Relaxed surfaces of IrLiAl2 (Fm-3m)

Miller indices refer to the conventional cell with roughly a = 6.0 Å. A slab's termination, or an adsorbate's site, needn't be the most stable one. Unless it was free, the lattice is the bulk crystal's, which may come from another functional.

A (111) slab (20 Al, 10 Ir and 10 Li atoms), relaxed in r2SCAN:
40
Lattice="4.2439 0 0 0 7.3507 0 0 0 31.6457" pbc="T T F"
Li 0 2.451 7.046
Al 2.122 1.124 8.19
Al 0 4.964 8.165
Ir 2.122 3.632 8.847
Ir 0 0.011 9.018
Al 2.122 6.07 9.649
Al 0 2.476 9.747
Li 2.122 1.192 10.69
Li 0 4.926 10.69
Al 2.122 3.676 11.425
Al 0 7.345 11.53
Ir 0 2.456 12.345
Ir 2.122 6.118 12.356
Al 2.122 1.226 13.24
Al 0 4.898 13.237
Li 0 0 14.117
Li 2.122 3.674 14.074
Al 0 2.455 14.948
Al 2.122 6.12 14.96
Ir 2.122 1.225 15.823
Ir 0 4.9 15.823
Al 2.122 3.681 16.686
Al 0 7.346 16.698
Li 0 2.45 17.529
Li 2.122 6.127 17.572
Al 2.122 1.224 18.405
Al 0 4.903 18.409
Ir 2.122 3.683 19.29
Ir 0 7.344 19.301
Al 0 2.456 20.116
Al 2.122 6.125 20.221
Li 2.122 1.258 20.956
Li 0 4.875 20.955
Al 0 7.325 21.898
Al 2.122 3.731 21.997
Ir 0 2.439 22.628
Ir 2.122 6.169 22.799
Al 2.122 1.326 23.456
Al 0 4.837 23.481
Li 0 -0.001 24.6

A (111) slab (10 Al, 5 Ir and 5 Li atoms), relaxed in r2SCAN with the first 10 atoms held:
20
Lattice="4.2439 0 0 -2.122 3.6753 0 0 0 30.7794" pbc="T T F"
Al 0 0 11.491
Ir 0 2.45 12.358
Al 2.122 1.225 13.224
Li 0 0 14.09
Al 0 2.45 14.957
Ir 2.122 1.225 15.823
Al 0 0 16.689
Li 0 2.45 17.555
Al 2.122 1.225 18.422
Ir 0 0 19.288
Li 0 2.45 7.045
Al 2.122 1.225 8.219
Ir 0 0 8.88
Al 0 2.45 9.759
Li 2.122 1.225 10.704
Al 0 2.45 20.14
Li 2.122 1.225 20.955
Al 0 0 21.998
Ir 0 2.45 22.646
Al 2.122 1.225 23.457

A (110) slab (14 Al, 7 Ir and 7 Li atoms), relaxed in r2SCAN:
28
Lattice="4.2439 0 0 0 6.0018 0 0 0 27.0518" pbc="T T F"
Li 0 3.001 6.75
Al 2.122 1.366 7.247
Al 2.122 4.636 7.247
Ir 0 0 7.28
Al 0 1.512 9.25
Al 0 4.49 9.25
Ir 2.122 3.001 9.254
Li 2.122 0 9.401
Ir 0 0 11.398
Al 2.122 1.514 11.414
Li 0 3.001 11.392
Al 2.122 4.488 11.414
Li 2.122 0 13.526
Al 0 1.506 13.526
Ir 2.122 3.001 13.526
Al 0 4.495 13.526
Al 2.122 1.514 15.638
Al 2.122 4.488 15.638
Ir 0 0 15.654
Li 0 3.001 15.66
Li 2.122 0 17.651
Al 0 1.512 17.802
Ir 2.122 3.001 17.798
Al 0 4.49 17.802
Ir 0 0 19.772
Al 2.122 1.366 19.804
Al 2.122 4.636 19.804
Li 0 3.001 20.301

A (331) slab (32 Al, 16 Ir and 16 Li atoms), relaxed in r2SCAN:
64
Lattice="8.4878 0 0 2.122 9.2494 0 0 0 25.3353" pbc="T T F"
Li 4.247 2.965 7.06
Al 2.037 1.435 7.673
Al 6.458 1.434 7.675
Ir 4.246 0.12 7.959
Li 2.117 6.258 8.141
Ir 2.129 9.223 8.051
Li 6.378 6.211 8.164
Al 4.292 7.957 8.231
Al 8.447 7.976 8.229
Al 8.493 4.698 8.96
Al 4.246 4.809 9.019
Ir 2.15 3.419 9.257
Ir 6.344 3.409 9.267
Al 8.493 1.983 9.534
Al 4.244 1.946 9.613
Li 2.102 0.499 10.04
Li 6.39 0.503 10.044
Al 6.369 8.27 10.206
Al 2.122 8.239 10.29
Ir 8.48 6.801 10.536
Ir 4.257 6.83 10.575
Al 2.122 5.39 10.891
Al 6.37 5.385 10.89
Li 4.242 3.882 11.364
Li 8.491 3.882 11.351
Al 6.373 2.443 11.624
Al 2.117 2.451 11.616
Ir 4.244 0.948 12.014
Ir 8.489 0.951 12.022
Al 4.241 8.73 12.349
Al 8.491 8.719 12.349
Li 6.359 7.316 12.632
Li 2.129 7.288 12.703
Al 4.247 5.874 12.986
Al 8.485 5.885 12.987
Ir 2.122 4.407 13.321
Ir 6.365 4.404 13.313
Al 4.249 2.904 13.72
Al 8.481 2.912 13.711
Li 2.124 1.473 13.971
Li 6.363 1.473 13.984
Al 2.118 9.219 14.445
Al 6.366 9.214 14.444
Ir 4.231 7.774 14.76
Ir 8.495 7.803 14.799
Al 6.366 6.365 15.045
Al 2.119 6.334 15.129
Li 4.264 4.856 15.296
Li 8.464 4.851 15.291
Al 2.122 3.408 15.722
Al 6.361 3.372 15.801
Ir 4.216 1.936 16.078
Ir 8.51 1.946 16.068
Al 2.12 0.546 16.317
Al 6.361 0.657 16.376
Al 4.196 6.647 17.105
Al 8.528 6.628 17.107
Li 6.371 8.347 17.194
Li 2.11 8.393 17.171
Ir 6.359 5.382 17.284
Ir 2.12 5.235 17.377
Al 4.329 3.92 17.662
Al 8.396 3.921 17.66
Li 2.119 2.39 18.275

A (221) slab (22 Al, 11 Ir and 11 Li atoms), relaxed in r2SCAN:
44
Lattice="4.2439 0 0 0 12.7318 0 0 0 25.3233" pbc="T T F"
Al 2.122 1.452 7.369
Li 2.122 6.367 7.507
Ir 0 0.048 7.807
Li 0 9.754 8.189
Al 2.122 11.5 8.177
Al 0 4.82 8.329
Ir 2.122 3.528 8.823
Al 0 2.123 9.151
Al 2.122 8.425 9.263
Ir 0 7.073 9.557
Li 2.122 0.737 9.806
Al 0 12.006 10.145
Al 2.122 5.698 10.154
Ir 2.122 10.605 10.618
Li 0 4.201 10.778
Al 0 9.191 11.057
Al 2.122 2.807 11.233
Ir 0 1.388 11.725
Li 2.122 7.8 11.688
Al 0 6.408 12.059
Al 2.122 12.698 12.201
Ir 2.122 4.951 12.662
Li 0 11.317 12.662
Al 2.122 9.937 13.122
Al 0 3.494 13.264
Li 2.122 2.102 13.635
Ir 0 8.515 13.598
Al 2.122 7.095 14.09
Al 0 0.712 14.266
Li 0 5.701 14.545
Ir 2.122 12.029 14.705
Al 2.122 4.205 15.169
Al 0 10.629 15.178
Li 2.122 9.166 15.517
Ir 0 2.829 15.766
Al 2.122 1.477 16.061
Al 0 7.78 16.173
Ir 2.122 6.375 16.501
Al 0 5.082 16.995
Li 0 0.149 17.134
Al 2.122 11.135 17.146
Ir 0 9.855 17.516
Li 2.122 3.535 17.816
Al 2.122 8.45 17.954
